Relaxed structures from a DFT study of interstitial C near the interface of SiO2 on the polar faces of 4H-SiC

They can include metastable forms and reference structures, such as a clean host or a free molecule. Learned potentials proposed many of the starting structures, and made any amorphous part.

A periodic cell (C92H8O63Si120, charge +1, net moment 1 μB), relaxed in r2SCAN:
283
Lattice="11.0972 0 0 -0.4268 11.089 0 -0.8096 0.6209 25.9901" pbc="T T T"
C 4.111 4.61 0.588
C 3.181 7.615 0.597
C 10.858 0.131 0.734
C 7.959 1.04 0.739
C 4.949 1.615 0.684
C 10.02 3.069 0.707
C 6.172 6.854 0.696
C 8.294 9.032 0.682
C 2.328 10.561 0.742
C 1.914 2.382 0.752
C 7.055 3.892 0.787
C 9.249 6.057 0.764
C 0.202 8.302 0.79
C 5.313 9.812 0.775
C 1.075 5.348 0.935
Si 2.812 5.858 1.225
Si 3.649 2.878 1.281
Si 0.628 3.602 1.313
Si 5.778 5.129 1.34
Si 7.889 7.316 1.311
Si 4.894 8.083 1.325
Si 1.912 8.821 1.334
Si 7.044 10.32 1.267
Si 1.47 0.665 1.373
Si 6.611 2.176 1.373
Si 8.768 4.324 1.364
Si -0.181 6.595 1.432
Si 10 9.514 1.361
Si 4.044 11.031 1.376
Si 9.646 1.382 1.464
C 1.486 0.672 3.249
C 6.614 2.157 3.247
C 3.64 2.895 3.184
C 0.638 3.618 3.224
C 8.765 4.366 3.239
C 5.763 5.117 3.22
C 2.805 5.858 3.166
C 7.907 7.317 3.203
C 4.9 8.074 3.208
C 1.929 8.809 3.221
C 10.02 9.534 3.241
C 7.054 10.316 3.18
C 4.051 11.033 3.246
C 9.621 1.404 3.301
C -0.2 6.592 3.29
Si 2.359 4.132 3.821
Si 6.619 8.572 3.822
Si 6.19 0.431 3.863
Si 3.201 1.176 3.865
Si 0.229 1.907 3.902
Si 8.323 2.644 3.883
Si 5.333 3.391 3.861
Si 10.472 4.854 3.877
Si 7.474 5.6 3.854
Si 4.489 6.35 3.85
Si 1.523 7.079 3.857
Si 9.604 7.817 3.881
Si 3.628 9.306 3.868
Si 0.638 10.031 3.872
Si 8.748 10.764 3.883
C 2.361 4.131 5.731
C 7.47 5.604 5.744
C 4.483 6.351 5.743
C 1.515 7.081 5.748
C 6.614 8.57 5.725
C 6.19 0.422 5.753
C 3.203 1.175 5.761
C 0.22 1.906 5.78
C 8.319 2.641 5.762
C 5.334 3.387 5.752
C 10.466 4.857 5.759
C 9.603 7.818 5.763
C 3.628 9.306 5.76
C 0.641 10.035 5.766
C 8.745 10.766 5.766
Si 1.498 0.675 6.4
Si 9.599 1.405 6.382
Si 6.609 2.144 6.38
Si 3.631 2.898 6.389
Si 0.658 3.635 6.378
Si 8.752 4.369 6.372
Si 5.757 5.118 6.369
Si 2.784 5.851 6.384
Si -0.197 6.587 6.368
Si 7.887 7.335 6.364
Si 4.91 8.075 6.377
Si 1.927 8.805 6.391
Si 10.029 9.541 6.395
Si 7.038 10.284 6.391
Si 4.057 11.029 6.393
C 8.75 4.366 8.249
C 5.75 5.12 8.249
C -0.196 6.591 8.245
C 7.881 7.342 8.241
C 1.494 0.679 8.289
C 9.595 1.4 8.256
C 6.603 2.135 8.262
C 3.632 2.894 8.286
C 0.661 3.636 8.256
C 2.779 5.85 8.28
C 4.908 8.074 8.27
C 1.924 8.806 8.279
C 10.028 9.545 8.281
C 7.034 10.288 8.285
C 4.053 11.028 8.288
Si 7.012 3.866 8.845
Si 9.18 6.122 8.831
Si 7.893 0.925 8.92
Si 4.903 1.66 8.939
Si 1.927 2.409 8.923
Si 10.056 3.115 8.853
Si 4.054 4.617 8.918
Si 1.07 5.355 8.909
Si 6.184 6.84 8.896
Si 3.208 7.577 8.916
Si 0.214 8.31 8.902
Si 8.314 9.056 8.909
Si 5.329 9.793 8.927
Si 2.348 10.532 8.916
Si -0.648 11.275 8.91
C 10.063 3.103 10.715
C 7 3.856 10.698
C 9.176 6.127 10.682
C 7.892 0.93 10.835
C 1.923 2.417 10.829
C 4.056 4.619 10.825
C 1.067 5.352 10.818
C 6.182 6.838 10.795
C 3.209 7.581 10.822
C 0.207 8.305 10.795
C 8.309 9.056 10.809
C 5.326 9.793 10.834
C 2.34 10.534 10.804
C -0.654 11.283 10.804
C 4.898 1.657 10.867
Si 8.747 4.363 11.115
Si 1.485 0.685 11.413
Si 5.787 5.101 11.402
Si 2.782 5.856 11.448
Si -0.242 6.57 11.4
Si 7.897 7.308 11.4
Si 1.91 8.81 11.422
Si 10.027 9.553 11.407
Si 9.6 1.433 11.461
Si 6.62 2.172 11.461
Si 3.62 2.907 11.493
Si 0.617 3.629 11.451
Si 4.917 8.068 11.471
Si 7.033 10.29 11.459
Si 4.034 11.006 11.479
C 8.75 4.346 12.841
C 1.486 0.687 13.275
C 5.829 5.089 13.292
C -0.27 6.54 13.304
C 7.915 7.28 13.3
C 1.89 8.805 13.3
C 10.027 9.568 13.282
C 9.593 1.458 13.447
C 6.629 2.186 13.404
C 0.578 3.632 13.401
C 2.801 5.871 13.35
C 4.932 8.061 13.421
C 7.026 10.292 13.361
C 4.024 10.988 13.398
C 3.601 2.926 13.451
Si 7.652 5.447 13.816
Si 8.368 2.886 13.899
Si 10.212 4.801 13.858
Si 4.566 6.306 13.939
Si 1.436 7.078 13.894
Si 9.612 7.821 13.857
Si 0.63 10.055 13.896
Si 6.16 0.441 13.982
Si 3.173 1.158 13.961
Si 0.233 1.886 13.996
Si 5.356 3.422 13.979
Si 2.269 4.198 13.996
Si 6.674 8.532 13.983
Si 3.568 9.226 14.031
Si 8.74 10.783 13.957
C 8.739 4.414 15.167
H 1.281 7.148 15.342
O 9.56 7.943 15.492
O 0.688 10.232 15.548
O 5.949 0.476 15.597
O 2.965 1.06 15.6
O 5.488 3.631 15.623
O 2.04 4.483 15.609
O 4.782 6.166 15.583
O 7.001 8.557 15.623
O 8.747 10.513 15.595
O 0.423 1.68 15.667
O 3.346 8.952 15.656
Si 8.504 8.995 16.148
Si 1.537 0.576 16.216
H 8.726 4.459 16.254
Si 5.175 4.917 16.555
Si 2.397 5.147 17.028
H 10.302 1.662 17.085
O 2.435 6.757 17.111
Si 3.08 8.255 17.104
Si 6.124 0.794 17.154
O 7.33 1.874 17.267
O 3.855 4.585 17.448
O 6.262 5.273 17.705
O 8.777 8.892 17.721
O 1.655 0.464 17.829
O 4.797 1.473 17.848
O 4.528 8.191 17.816
O 6.051 10.443 17.841
O 9.884 1.442 17.932
O 2.059 9.113 18.031
O 1.371 4.532 18.137
Si 8.493 2.108 18.359
Si 5.579 9.102 18.627
O 8.725 3.699 18.66
O 8.957 6.402 18.772
Si 1.439 10.327 18.896
Si 8.392 7.926 18.95
O 6.782 8.098 19.068
Si 4.502 2.273 19.238
Si 5.899 5.032 19.303
O 2.989 2.868 19.473
O 5.527 3.472 19.473
Si 1.676 3.766 19.509
Si 8.713 5.02 19.595
O 0.002 10.029 19.574
O 7.939 1.318 19.668
H 4.841 5.916 19.791
O 0.42 2.923 20.044
O 4.85 9.628 19.959
O 7.233 5.221 20.219
O 2.429 10.626 20.16
O 9.114 8.464 20.289
O 4.793 1.208 20.405
O 1.806 5.145 20.591
Si 10.043 9.698 20.739
Si 3.968 10.757 20.679
O 9.832 4.77 20.786
Si 8.452 1.026 21.16
Si -0.603 3.333 21.241
O 9.083 10.901 21.182
O 0.911 6.984 21.39
O 9.316 2.331 21.576
C 1.206 5.753 21.552
O 7.188 0.795 22.131
O -0.234 9.213 22.072
O 4.376 10.572 22.235
O 0.397 3.454 22.536
Si 0.099 7.801 22.704
O 9.854 6.933 23.025
Si 5.516 11.389 23.058
Si 0.962 4.797 23.217
O 2.408 5.091 23.799
O 5.18 1.436 23.867
O 1.215 7.786 23.876
O 8.549 4.47 24.003
Si 9.477 5.82 24.195
O 9.649 2.054 24.259
O 4.352 3.664 24.333
O 4.973 6.024 24.279
O 6.738 8.155 24.317
O 3.961 8.263 24.256
O 2.243 10.08 24.28
O 8.703 10.39 24.307
O 6.13 10.523 24.255
O -0.021 11.352 24.302
O 2.641 1.609 24.385
O -0.102 5.203 24.359
Si 2.438 8.547 24.732
Si 4.119 2.163 24.806
Si 3.738 5.067 24.756
Si 5.309 7.518 24.825
Si 7.337 9.634 24.825
Si 1.475 11.348 24.895
Si 9.598 11.673 24.861
Si 8.681 3.141 24.994
O 7.36 2.15 25.32
O 8.816 6.748 25.329
H 1.063 2.972 25.647
H 6.253 4.498 25.683
H -0.635 8.872 25.685
H 4.465 10.448 25.673

A periodic cell (C92H8O63Si120, charge +1, net moment 1 μB), relaxed in r2SCAN:
283
Lattice="11.0972 0 0 -0.4268 11.089 0 -0.8096 0.6209 25.9901" pbc="T T T"
C 4.08 4.633 0.517
C 3.185 7.629 0.635
C 7.971 1.041 0.731
C 4.942 1.631 0.65
C 0.987 5.302 0.723
C 6.168 6.865 0.701
C 8.287 9.03 0.695
C 10.861 0.114 0.755
C 1.898 2.384 0.757
C 10.025 3.053 0.775
C 7.044 3.89 0.776
C 9.197 6.068 0.802
C 0.194 8.292 0.8
C 5.314 9.816 0.781
C 2.327 10.562 0.754
Si 3.637 2.896 1.24
Si 2.768 5.855 1.173
Si 6.606 2.175 1.347
Si 5.754 5.132 1.303
Si 7.865 7.324 1.346
Si 4.89 8.087 1.339
Si 1.905 8.821 1.344
Si 7.043 10.322 1.269
Si 1.469 0.663 1.377
Si 0.617 3.58 1.381
Si 8.749 4.319 1.385
Si -0.213 6.588 1.43
Si 9.993 9.502 1.374
Si 4.043 11.041 1.363
Si 9.642 1.366 1.49
C 2.759 5.844 3.125
C 6.603 2.151 3.233
C 3.628 2.898 3.164
C 5.738 5.112 3.198
C 7.885 7.32 3.229
C 4.887 8.073 3.219
C 1.913 8.807 3.231
C 7.042 10.312 3.188
C 4.042 11.035 3.24
C 1.476 0.669 3.256
C 9.61 1.389 3.324
C 0.627 3.61 3.258
C 8.745 4.358 3.257
C -0.213 6.572 3.283
C 10.008 9.523 3.254
Si 5.317 3.387 3.843
Si 2.348 4.127 3.821
Si 4.456 6.342 3.825
Si 1.504 7.073 3.85
Si 6.6 8.572 3.836
Si 6.178 0.429 3.86
Si 3.191 1.179 3.856
Si 0.217 1.897 3.918
Si 8.306 2.634 3.887
Si 10.453 4.846 3.889
Si 7.447 5.596 3.854
Si 9.59 7.806 3.885
Si 3.614 9.307 3.866
Si 0.626 10.028 3.879
Si 8.733 10.753 3.896
C 5.317 3.382 5.743
C 2.348 4.127 5.733
C 7.447 5.597 5.745
C 4.458 6.344 5.729
C 1.498 7.074 5.746
C 6.595 8.566 5.735
C 6.174 0.418 5.752
C 3.188 1.174 5.759
C 0.205 1.899 5.792
C 8.302 2.633 5.768
C 10.447 4.851 5.768
C 9.589 7.809 5.768
C 3.612 9.305 5.76
C 0.626 10.031 5.773
C 8.729 10.757 5.776
Si 1.485 0.67 6.403
Si 9.583 1.397 6.386
Si 6.59 2.139 6.378
Si 3.617 2.894 6.387
Si 0.644 3.63 6.382
Si 8.732 4.362 6.373
Si 5.734 5.112 6.362
Si 2.766 5.845 6.383
Si -0.212 6.579 6.372
Si 7.87 7.328 6.364
Si 4.889 8.067 6.372
Si 1.911 8.799 6.39
Si 10.015 9.533 6.399
Si 7.02 10.279 6.395
Si 4.041 11.027 6.391
C 5.727 5.115 8.247
C -0.212 6.585 8.25
C 7.863 7.336 8.241
C 1.48 0.674 8.293
C 9.578 1.396 8.259
C 6.582 2.131 8.261
C 3.614 2.889 8.287
C 0.645 3.632 8.261
C 8.731 4.362 8.252
C 2.759 5.845 8.283
C 4.887 8.066 8.268
C 1.907 8.8 8.281
C 10.012 9.539 8.283
C 7.015 10.283 8.287
C 4.035 11.024 8.288
Si 6.993 3.861 8.842
Si 9.163 6.118 8.833
Si 7.875 0.921 8.916
Si 4.883 1.655 8.941
Si 1.91 2.404 8.928
Si 10.04 3.111 8.854
Si 4.034 4.612 8.922
Si 1.053 5.351 8.916
Si 6.165 6.834 8.894
Si 3.189 7.569 8.92
Si 0.198 8.304 8.905
Si 8.297 9.049 8.906
Si 5.309 9.787 8.923
Si 2.331 10.526 8.918
Si -0.663 11.269 8.911
C 10.048 3.102 10.716
C 6.98 3.853 10.695
C 9.158 6.125 10.683
C 7.875 0.928 10.827
C 1.904 2.413 10.836
C 4.034 4.613 10.832
C 1.046 5.349 10.829
C 6.163 6.834 10.794
C 3.188 7.571 10.828
C 0.189 8.3 10.797
C 8.292 9.049 10.802
C 5.304 9.787 10.828
C 2.321 10.527 10.807
C -0.672 11.279 10.803
C 4.876 1.653 10.872
Si 8.727 4.361 11.11
Si 1.467 0.679 11.417
Si 5.766 5.097 11.4
Si -0.264 6.568 11.41
Si 7.878 7.305 11.4
Si 1.891 8.803 11.427
Si 10.008 9.547 11.404
Si 7.015 10.284 11.44
Si 9.583 1.433 11.453
Si 6.601 2.167 11.456
Si 3.597 2.905 11.506
Si 0.599 3.627 11.463
Si 2.759 5.848 11.464
Si 4.895 8.064 11.47
Si 4.014 11 11.481
C 8.732 4.345 12.836
C 1.469 0.681 13.276
C 5.808 5.084 13.286
C -0.296 6.542 13.319
C 7.893 7.278 13.303
C 1.868 8.799 13.303
C 10.007 9.565 13.276
C 7.013 10.285 13.326
C 9.579 1.463 13.428
C 6.612 2.178 13.394
C 0.558 3.63 13.42
C 2.774 5.861 13.374
C 4.909 8.057 13.418
C 4.007 10.979 13.403
C 3.577 2.922 13.473
Si 7.629 5.444 13.811
Si 8.348 2.882 13.887
Si 10.189 4.798 13.863
Si 4.543 6.301 13.936
Si 1.412 7.077 13.911
Si 9.585 7.827 13.872
Si 0.608 10.048 13.896
Si 8.72 10.794 13.921
Si 6.156 0.425 13.958
Si 3.156 1.148 13.97
Si 0.217 1.878 14
Si 5.341 3.414 13.972
Si 6.649 8.536 13.969
Si 3.543 9.215 14.043
Si 2.24 4.194 14.051
C 8.713 4.409 15.156
H 1.254 7.149 15.359
O 9.516 7.984 15.509
O 0.661 10.212 15.546
O 6.023 0.401 15.576
O 2.951 1.027 15.606
O 5.505 3.623 15.613
O 4.765 6.159 15.575
O 6.966 8.597 15.607
O 8.717 10.566 15.559
O 0.416 1.661 15.667
O 1.989 4.465 15.677
O 3.304 8.922 15.663
Si 8.46 9.061 16.126
Si 1.523 0.546 16.227
H 8.695 4.445 16.241
Si 5.16 4.907 16.53
Si 6.181 0.731 17.126
H 10.414 1.756 17.085
Si 2.377 5.109 17.115
O 2.393 6.726 17.137
Si 3.046 8.221 17.117
O 7.457 1.713 17.275
O 3.866 4.561 17.443
O 4.887 1.516 17.717
O 6.224 5.27 17.701
O 8.685 9.081 17.706
O 4.513 8.125 17.784
O 1.21 11.508 17.832
O 5.97 10.409 17.898
O 10.04 1.595 17.967
O 2.089 9.106 18.083
Si 8.583 2.116 18.345
O 1.5 4.51 18.347
O 8.622 3.763 18.442
O 8.739 6.535 18.452
Si 5.49 9.058 18.651
Si 8.317 8.055 18.884
Si 1.459 10.328 18.941
O 6.726 8.122 19.093
Si 4.568 2.184 19.154
Si 8.463 5.149 19.22
O 3.008 2.551 19.312
Si 5.752 5.041 19.279
O 5.453 3.477 19.487
O 0.038 10.001 19.63
Si 1.922 3.663 19.672
O 8.144 1.464 19.757
H 4.708 5.937 19.756
O -0.243 5.834 20.034
O 4.732 9.484 19.996
O 7.143 5.276 20.119
O 0.59 2.898 20.241
O 9.076 8.496 20.229
O 2.454 10.7 20.19
O 5.003 1.096 20.251
C 10.036 5.021 20.329
Si 4.012 10.739 20.683
Si 10.076 9.644 20.791
O 2.44 4.627 20.9
Si 8.633 1.124 21.253
O 9.206 10.936 21.261
Si -0.416 3.464 21.369
O 9.502 2.455 21.705
O 1.161 6.728 21.848
O -0.245 8.998 22.059
O 7.326 0.916 22.187
Si 1.709 5.25 22.217
O 4.494 10.659 22.227
O 0.438 4.213 22.525
Si 0.22 7.649 22.795
Si 5.606 11.505 23.067
O 10.001 6.749 23.17
O 2.558 5.477 23.558
O 5.218 1.556 23.831
O 8.858 4.452 24.081
O 1.121 7.96 24.1
O 4.165 3.698 24.24
O 9.777 2.031 24.3
O 5.107 5.992 24.317
O 3.939 8.172 24.268
O 6.691 8.244 24.279
O 2.412 10.129 24.337
O 8.719 10.379 24.322
O 6.169 10.642 24.293
O 0.014 11.241 24.321
O 2.626 1.599 24.366
Si 9.609 5.868 24.473
Si 3.724 5.165 24.645
Si 4.087 2.201 24.761
Si 5.332 7.517 24.826
Si 2.457 8.577 24.787
Si 7.328 9.671 24.835
Si 1.512 11.327 24.904
Si 9.646 11.625 24.884
Si 8.81 3.118 25.043
O 7.459 2.136 25.319
O -0.073 5.669 25.28
O 8.567 6.763 25.34
H 1.01 3.016 25.652
H 6.266 4.5 25.672
H -0.633 8.869 25.695
H 4.471 10.446 25.679

A periodic cell (C92H8O63Si120), relaxed in r2SCAN:
283
Lattice="11.0972 0 0 -0.4268 11.089 0 -0.8096 0.6209 25.9901" pbc="T T T"
C 4.064 4.625 0.496
C 4.938 1.624 0.633
C 3.174 7.613 0.617
C 7.964 1.027 0.733
C 1.89 2.371 0.748
C 0.972 5.29 0.716
C 6.163 6.852 0.692
C 8.28 9.016 0.697
C 2.322 10.55 0.746
C 10.855 0.101 0.755
C 10.016 3.039 0.778
C 7.037 3.878 0.769
C 9.185 6.055 0.809
C 0.187 8.278 0.79
C 5.306 9.805 0.776
Si 3.631 2.888 1.221
Si 2.756 5.842 1.159
Si 6.599 2.164 1.339
Si 5.741 5.119 1.284
Si 7.857 7.31 1.346
Si 4.88 8.073 1.323
Si 1.9 8.807 1.33
Si 7.036 10.309 1.265
Si 1.464 0.651 1.369
Si 0.609 3.567 1.373
Si 8.74 4.306 1.384
Si -0.222 6.575 1.424
Si 9.987 9.488 1.368
Si 4.038 11.033 1.35
Si 9.637 1.353 1.489
C 2.753 5.834 3.116
C 6.597 2.142 3.228
C 3.623 2.889 3.153
C 5.731 5.103 3.187
C 7.878 7.31 3.229
C 4.881 8.063 3.209
C 1.908 8.797 3.221
C 7.037 10.302 3.186
C 4.038 11.028 3.232
C 1.472 0.66 3.251
C 9.606 1.379 3.324
C 0.622 3.6 3.253
C 8.738 4.347 3.257
C -0.219 6.563 3.279
C 10.004 9.512 3.251
Si 3.188 1.171 3.848
Si 5.313 3.379 3.834
Si 2.344 4.117 3.812
Si 7.441 5.586 3.848
Si 4.451 6.332 3.815
Si 1.5 7.064 3.842
Si 6.594 8.562 3.83
Si 6.174 0.421 3.853
Si 0.214 1.887 3.913
Si 8.301 2.624 3.884
Si 10.448 4.836 3.884
Si 9.585 7.796 3.881
Si 3.61 9.299 3.856
Si 0.622 10.018 3.871
Si 8.73 10.742 3.892
C 6.173 0.412 5.748
C 5.316 3.375 5.737
C 2.346 4.12 5.727
C 7.445 5.59 5.741
C 4.457 6.337 5.722
C 1.496 7.068 5.741
C 6.593 8.56 5.732
C 3.187 1.167 5.753
C 0.204 1.892 5.789
C 8.3 2.626 5.765
C 10.446 4.844 5.764
C 9.588 7.802 5.765
C 3.61 9.298 5.753
C 0.624 10.024 5.768
C 8.727 10.749 5.774
Si 1.485 0.664 6.399
Si 9.582 1.39 6.383
Si 6.589 2.133 6.374
Si 3.616 2.888 6.381
Si 0.643 3.624 6.377
Si 8.731 4.356 6.369
Si 5.732 5.106 6.356
Si 2.765 5.839 6.376
Si -0.213 6.574 6.368
Si 7.868 7.323 6.36
Si 4.887 8.062 6.366
Si 1.91 8.793 6.384
Si 10.013 9.527 6.395
Si 7.018 10.273 6.392
Si 4.04 11.021 6.385
C 8.734 4.357 8.248
C 5.73 5.11 8.242
C -0.21 6.581 8.246
C 7.865 7.332 8.238
C 1.482 0.669 8.29
C 9.58 1.39 8.257
C 6.585 2.126 8.258
C 3.616 2.885 8.282
C 0.647 3.627 8.257
C 2.762 5.841 8.277
C 4.889 8.063 8.263
C 1.909 8.796 8.277
C 10.013 9.534 8.282
C 7.017 10.279 8.285
C 4.037 11.02 8.284
Si 6.996 3.858 8.839
Si 9.165 6.114 8.829
Si 7.877 0.917 8.917
Si 4.886 1.652 8.938
Si 1.913 2.401 8.924
Si 10.041 3.106 8.852
Si 4.036 4.608 8.916
Si 1.055 5.347 8.91
Si 6.167 6.831 8.888
Si 3.19 7.566 8.915
Si 0.2 8.301 8.903
Si 8.299 9.046 8.907
Si 5.312 9.784 8.921
Si 2.334 10.523 8.915
Si -0.662 11.265 8.91
C 10.052 3.097 10.715
C 6.988 3.85 10.692
C 9.164 6.122 10.68
C 7.88 0.924 10.83
C 1.91 2.412 10.832
C 4.04 4.613 10.825
C 1.053 5.346 10.822
C 6.168 6.832 10.787
C 3.193 7.571 10.822
C 0.194 8.299 10.796
C 8.297 9.049 10.805
C 5.312 9.787 10.828
C 2.33 10.527 10.805
C -0.666 11.276 10.804
C 4.883 1.654 10.868
Si 8.734 4.357 11.112
Si 1.474 0.678 11.414
Si 5.773 5.095 11.394
Si -0.256 6.565 11.405
Si 7.883 7.302 11.396
Si 1.898 8.803 11.425
Si 10.015 9.546 11.408
Si 9.588 1.427 11.46
Si 6.608 2.166 11.457
Si 3.604 2.905 11.502
Si 0.605 3.625 11.458
Si 2.766 5.848 11.457
Si 4.902 8.062 11.464
Si 7.02 10.284 11.452
Si 4.025 11.003 11.482
C 8.741 4.343 12.838
C 1.478 0.682 13.272
C 5.818 5.084 13.276
C -0.284 6.54 13.311
C 7.901 7.275 13.294
C 1.879 8.804 13.302
C 10.017 9.563 13.282
C 7.017 10.287 13.346
C 9.584 1.454 13.443
C 6.622 2.181 13.393
C 0.566 3.631 13.41
C 2.785 5.866 13.364
C 4.918 8.057 13.406
C 4.022 10.989 13.404
C 3.587 2.927 13.468
Si 7.638 5.443 13.811
Si 8.357 2.882 13.895
Si 10.198 4.797 13.863
Si 4.557 6.302 13.93
Si 1.423 7.079 13.906
Si 9.594 7.82 13.865
Si 0.619 10.053 13.901
Si 6.164 0.438 13.988
Si 3.164 1.154 13.968
Si 0.227 1.881 13.994
Si 5.354 3.418 13.974
Si 2.248 4.201 14.039
Si 6.657 8.53 13.969
Si 3.561 9.226 14.028
Si 8.727 10.779 13.952
C 8.722 4.409 15.164
H 1.263 7.158 15.354
O 9.523 7.948 15.498
O 6.024 0.475 15.608
O 2.958 1.042 15.6
O 5.534 3.631 15.608
O 4.803 6.163 15.561
O 6.966 8.563 15.604
O 3.349 8.971 15.649
O 0.672 10.23 15.55
O 8.723 10.513 15.586
O 0.431 1.682 15.656
O 1.988 4.497 15.653
Si 8.46 9 16.149
Si 1.529 0.57 16.23
H 8.702 4.45 16.252
Si 5.194 4.917 16.536
H 10.348 1.836 17.044
Si 2.414 5.148 17.08
O 2.505 6.766 17.076
Si 3.118 8.272 17.104
Si 6.144 0.78 17.18
O 7.37 1.806 17.391
O 3.876 4.546 17.4
O 6.249 5.307 17.694
O 8.682 8.924 17.721
O 1.653 0.46 17.834
O 4.792 1.474 17.783
O 4.575 8.175 17.776
O 9.979 1.578 17.9
O 6.018 10.439 17.896
O 2.168 9.173 18.068
O 0.11 7.267 18.207
O 1.488 4.622 18.298
Si 8.571 2.122 18.426
O 8.633 3.736 18.652
O 8.778 6.441 18.749
Si 5.534 9.101 18.671
Si 1.484 10.365 18.938
Si 8.317 7.979 18.977
Si 4.496 2.253 19.186
O 6.723 8.126 19.155
Si 5.815 5.052 19.28
C 0.488 7.102 19.253
O 2.968 2.737 19.415
O 5.482 3.484 19.413
Si 8.584 5.06 19.581
O 0.055 10.014 19.6
Si 1.821 3.837 19.693
H 4.728 5.922 19.72
O 8.232 1.299 19.783
O 4.742 9.571 19.98
O 0.477 3.088 20.197
O 7.114 5.24 20.232
O 2.449 10.729 20.208
O 4.924 1.195 20.325
O 9.055 8.564 20.275
O 9.705 4.889 20.73
Si 4.008 10.799 20.702
Si -0.942 9.612 20.815
O 2.218 4.926 20.866
Si 8.728 1.07 21.3
Si -0.566 3.617 21.332
O 9.347 10.904 21.395
O 9.527 2.425 21.721
O -0.063 8.803 21.92
O 7.387 0.855 22.212
O 4.511 10.674 22.237
Si 1.48 5.418 22.258
O 0.345 4.237 22.541
Si 0.292 7.426 22.716
Si 5.637 11.51 23.072
O 9.949 6.778 23.192
O 2.526 5.533 23.506
O 5.251 1.586 23.817
O 1.174 7.886 24.02
O 8.815 4.444 24.097
O 4.089 3.695 24.207
O 2.641 1.56 24.349
O 9.771 2.024 24.314
O 5.083 5.979 24.305
O 3.953 8.181 24.263
O 6.687 8.236 24.271
O 2.388 10.098 24.325
O 8.709 10.37 24.33
O 6.153 10.639 24.319
O 0.004 11.227 24.322
Si 9.576 5.862 24.464
Si 3.673 5.174 24.595
Si 4.087 2.198 24.734
Si 5.331 7.501 24.814
Si 2.451 8.543 24.755
Si 7.319 9.66 24.835
Si 1.506 11.305 24.892
Si 9.639 11.617 24.882
Si 8.798 3.108 25.043
O 7.452 2.122 25.324
O -0.102 5.655 25.276
O 8.538 6.749 25.349
H 0.998 3.003 25.642
H 6.259 4.488 25.664
H -0.642 8.849 25.685
H 4.465 10.435 25.674
